Relaxed structures: Nb5Al3

The outermost plane of Nb on both faces of a (101) film of Nb5Al3 was replaced by Zr, Hf or Ta. The film has 40 atoms in its cell. They relaxed, at the in-plane lattice that an earlier step gave it.

A (101) film of Nb5Al3, about 11 Å thick, relaxed in PBEsol:
40
Lattice="7.7387 -0.0001 0 -0.8196 7.6952 0 0 0 23.6391" pbc="T T F"
Nb 5.542 5.828 7.088
Al 0.473 6.789 7.05
Al 1.833 2.667 7.224
Al 4.686 0.207 7.427
Nb 7.204 1.251 7.352
Nb 4.614 3.048 7.366
Nb 2.887 5.258 7.559
Nb -0.307 4.161 8.06
Nb 2.589 0.698 8.955
Nb 6.53 7.125 9.332
Nb 5.445 2.013 9.503
Al 5.179 4.696 9.494
Al 1.165 5.819 9.509
Al 0.43 2.05 9.844
Nb 2.723 3.557 9.787
Nb 3.661 6.782 10.134
Nb -0.363 4.303 11.174
Al 3.688 1.285 11.585
Nb 0.56 7.493 11.581
Nb 6.389 1.336 11.82
Al 2.172 5.253 11.82
Nb 4.57 3.888 12.058
Al 5.804 6.341 12.054
Nb 1.495 2.632 12.465
Nb 3.535 6.896 13.505
Al 6.909 3.182 13.795
Nb 0.427 5.622 13.852
Al 2.119 0.49 14.145
Nb 7.161 0.47 14.136
Al 2.84 4.312 14.13
Nb 4.391 2.09 14.307
Nb 5.337 5.186 14.684
Nb 1.348 2.673 15.579
Nb 2.101 5.965 16.08
Al 4.626 7.219 16.212
Nb 6.218 2.138 16.287
Nb -0.28 7.448 16.273
Al -0.364 4.643 16.416
Nb 3.206 0.97 16.551
Al 3.878 3.726 16.589

A (101) film of Nb5Al3, about 11 Å thick, with Zr for the outermost Nb, relaxed in PBEsol:
40
Lattice="7.7387 -0.0001 0 -0.8196 7.6952 0 0 0 22.6113" pbc="T T F"
Zr 5.687 5.706 6.146
Al 0.562 6.765 6.578
Al 1.864 2.603 6.66
Nb 7.259 1.16 6.823
Nb 4.612 2.947 6.858
Nb 2.886 5.149 6.981
Al 4.839 0.003 7.145
Nb -0.241 4.093 7.594
Nb 2.646 0.705 8.459
Al 5.151 4.75 8.816
Nb 6.56 7.114 8.808
Nb 5.482 2.027 8.984
Al 1.214 5.835 8.98
Nb 2.723 3.57 9.23
Al 0.47 1.997 9.353
Nb 3.658 6.775 9.845
Nb -0.391 4.278 10.575
Al 3.705 1.41 11.051
Nb 0.662 7.501 11.08
Nb 6.39 1.338 11.306
Al 2.082 5.153 11.306
Nb 4.567 3.99 11.531
Al 5.927 6.371 11.561
Nb 1.473 2.602 12.036
Nb 3.527 6.893 12.766
Al 6.852 3.217 13.258
Nb 0.439 5.624 13.382
Nb 7.172 0.508 13.627
Al 2.852 4.363 13.632
Al 2.176 0.467 13.795
Nb 4.377 2.119 13.803
Nb 5.338 5.243 14.152
Nb 1.273 2.731 15.018
Al 4.407 7.35 15.467
Nb 1.993 5.953 15.63
Nb 6.121 2.183 15.788
Nb -0.38 7.435 15.753
Al 3.845 3.812 16.034
Al -0.431 4.667 15.951
Zr 3.07 1.102 16.465

A (101) film of Nb5Al3, about 11 Å thick, with Hf for the outermost Nb, relaxed in PBEsol:
40
Lattice="7.7387 -0.0001 0 -0.8196 7.6952 0 0 0 22.6113" pbc="T T F"
Hf 5.684 5.745 6.213
Al 0.57 6.771 6.573
Al 1.878 2.604 6.662
Nb 7.262 1.17 6.827
Nb 4.631 2.971 6.849
Nb 2.899 5.161 6.996
Al 4.81 0.043 7.11
Nb -0.24 4.082 7.589
Nb 2.64 0.7 8.469
Al 5.158 4.741 8.836
Nb 6.551 7.115 8.806
Nb 5.469 2.022 8.994
Al 1.202 5.828 8.98
Nb 2.724 3.567 9.236
Al 0.463 1.997 9.357
Nb 3.648 6.768 9.825
Nb -0.392 4.275 10.584
Al 3.695 1.39 11.059
Nb 0.645 7.492 11.079
Nb 6.383 1.33 11.306
Al 2.084 5.156 11.306
Nb 4.56 3.972 11.532
Al 5.907 6.358 11.552
Nb 1.471 2.6 12.027
Nb 3.522 6.882 12.786
Al 6.853 3.21 13.254
Nb 0.437 5.624 13.375
Nb 7.168 0.495 13.617
Al 2.846 4.349 13.632
Al 2.166 0.473 13.775
Nb 4.379 2.11 13.805
Nb 5.333 5.237 14.143
Nb 1.263 2.731 15.022
Al 4.45 7.325 15.501
Nb 2.003 5.966 15.616
Nb 6.131 2.187 15.784
Nb -0.358 7.457 15.762
Al -0.432 4.681 15.95
Al 3.85 3.821 16.038
Hf 3.108 1.103 16.398

A (101) film of Nb5Al3, about 11 Å thick, with Ta for the outermost Nb, relaxed in PBEsol:
40
Lattice="7.7387 -0.0001 0 -0.8196 7.6952 0 0 0 22.6113" pbc="T T F"
Al 0.447 6.826 6.542
Al 1.834 2.655 6.699
Ta 5.498 5.953 6.663
Al 4.548 0.286 6.819
Nb 4.636 3.131 6.815
Nb 7.15 1.281 6.853
Nb 2.868 5.283 7.037
Nb -0.318 4.161 7.514
Nb 2.547 0.706 8.496
Nb 6.517 7.143 8.858
Nb 5.417 2.019 8.987
Al 5.195 4.697 9
Al 1.138 5.809 8.997
Al 0.402 2.09 9.328
Nb 2.723 3.575 9.257
Nb 3.647 6.782 9.561
Nb -0.375 4.312 10.698
Al 3.684 1.242 11.075
Nb 0.531 7.476 11.083
Nb 6.383 1.33 11.306
Al 2.182 5.265 11.306
Nb 4.556 3.857 11.528
Al 5.762 6.332 11.536
Nb 1.506 2.621 11.913
Nb 3.536 6.882 13.05
Al 6.952 3.158 13.283
Nb 0.445 5.624 13.354
Nb 7.17 0.443 13.624
Al 2.119 0.505 13.612
Al 2.834 4.285 13.614
Nb 4.41 2.079 13.753
Nb 5.349 5.145 14.116
Nb 1.349 2.662 15.097
Nb 2.127 5.949 15.575
Nb 6.253 2.087 15.759
Al 4.72 7.09 15.792
Nb -0.2 7.479 15.796
Ta 3.335 0.94 15.948
Al -0.377 4.642 15.913
Al 3.919 3.705 16.069
